Relaxed structures: Si0.65625Ge0.28125Sn0.0625/Ge on Ge(001)

Each layer is strained to the substrate's lattice, and an alloy is one quasirandom cell.

Bulk Si0.65625Ge0.28125Sn0.0625, strained in its (001) plane (9 Ge, 21 Si and 2 Sn atoms), relaxed in r2SCAN+rVV10:
32
Lattice="7.9903 0 0 0 7.9903 0 0 0 10.9644" pbc="T T T"
Si 7.855 4.011 0.621
Si 4.128 4.011 0.68
Si 7.976 7.972 0.719
Si 4.007 7.971 0.774
Si 1.986 0 2.068
Sn 1.98 3.991 2.066
Si 6.01 4.016 2.081
Si 6.003 7.97 2.079
Si 6.019 1.993 3.403
Si 6.022 5.997 3.4
Si 1.972 1.872 3.497
Si 1.973 6.115 3.491
Ge 4.008 1.978 4.813
Si 7.978 1.952 4.785
Ge 4.03 6.016 4.78
Si 7.96 6.042 4.758
Ge 0.018 4.017 6.092
Si 3.98 4.02 6.148
Si 7.935 7.973 6.125
Si 4.042 7.971 6.178
Ge 1.981 7.88 7.449
Ge 5.981 3.997 7.514
Si 2.01 4.112 7.463
Si 6.003 7.985 7.494
Ge 6.02 1.945 8.891
Sn 1.979 2.022 8.923
Si 1.972 5.974 8.913
Ge 6.019 6.041 8.89
Si 0.001 6.007 10.279
Ge 3.991 6.012 10.29
Ge 4.107 1.973 10.388
Si 7.881 1.978 10.377

A superlattice of the two layers (59 Ge, 34 Si and 3 Sn atoms), relaxed in r2SCAN:
96
Lattice="7.9903 0 0 0 7.9903 0 0 0 33.3966" pbc="T T T"
Si 4.114 3.992 0.65
Si 7.873 3.992 0.631
Si 4.001 0.008 0.743
Si 7.985 0.008 0.738
Si 1.996 0.005 2.066
Si 5.995 0.014 2.062
Sn 1.99 3.995 2.071
Si 6.002 3.986 2.052
Si 6.013 1.997 3.411
Si 6.016 5.998 3.355
Si 1.978 1.874 3.497
Si 1.979 6.121 3.488
Si 7.953 6.044 4.733
Ge 4.007 1.98 4.817
Si 7.979 1.953 4.778
Ge 4.039 6.017 4.767
Ge 0.016 4.022 6.08
Si 3.981 4.024 6.142
Si 7.932 7.971 6.112
Si 4.046 7.969 6.172
Ge 1.981 7.878 7.438
Ge 5.981 3.998 7.508
Si 2.01 4.116 7.453
Si 6.004 7.984 7.487
Ge 6.02 1.943 8.887
Sn 1.979 2.023 8.915
Si 1.972 5.974 8.903
Ge 6.019 6.042 8.884
Si 0.004 6.006 10.267
Ge 3.99 6.013 10.284
Ge 4.107 1.97 10.389
Si 7.88 1.977 10.372
Si 4.132 4.015 11.641
Si 7.854 4.015 11.576
Si 4.006 7.965 11.743
Si 7.978 7.966 11.673
Sn 1.979 3.991 13.017
Si 6.015 4.025 13.044
Si 1.978 7.985 13.032
Si 6.012 7.957 13.04
Si 6.029 1.989 14.338
Si 1.964 1.874 14.45
Si 6.029 5.998 14.392
Si 1.964 6.107 14.454
Ge 4.02 1.969 15.724
Si 7.968 1.969 15.736
Ge 4.01 6.017 15.744
Si 7.978 6.016 15.757
Ge 7.958 0.003 17.138
Ge 0.002 3.989 17.085
Ge 3.993 3.989 17.127
Ge 4.023 0.002 17.181
Ge 1.986 0.003 18.543
Ge 1.987 3.988 18.534
Ge 6.002 3.991 18.532
Ge 6.001 0 18.597
Ge 1.991 1.998 19.964
Ge 5.998 2.01 19.978
Ge 1.99 5.989 19.955
Ge 5.998 5.977 19.974
Ge 0.002 2.002 21.393
Ge 3.991 2.002 21.381
Ge 0.003 5.986 21.389
Ge 3.991 5.986 21.377
Ge 0.002 3.995 22.81
Ge 3.992 3.995 22.803
Ge -0.001 7.989 22.802
Ge 3.995 7.989 22.795
Ge 1.998 0 24.218
Ge 5.991 -0.001 24.22
Ge 1.998 3.995 24.22
Ge 5.991 3.995 24.222
Ge 1.998 2 25.634
Ge 5.991 1.998 25.641
Ge 1.998 5.99 25.634
Ge 5.991 5.992 25.641
Ge 0.005 2.002 27.056
Ge 3.989 2.002 27.056
Ge 0.005 5.99 27.055
Ge 3.989 5.99 27.055
Ge 0.014 0 28.465
Ge 3.98 0 28.462
Ge 0.002 3.997 28.483
Ge 3.993 3.997 28.482
Ge 5.99 0 29.843
Ge 1.999 0 29.908
Ge 1.998 3.998 29.909
Ge 5.991 3.997 29.901
Ge 2 1.999 31.328
Ge 5.99 1.966 31.278
Ge 1.999 5.995 31.337
Ge 5.99 6.026 31.282
Ge 4.02 1.978 32.729
Ge 7.966 1.975 32.72
Ge 4.022 6.016 32.739
Ge 7.963 6.019 32.73
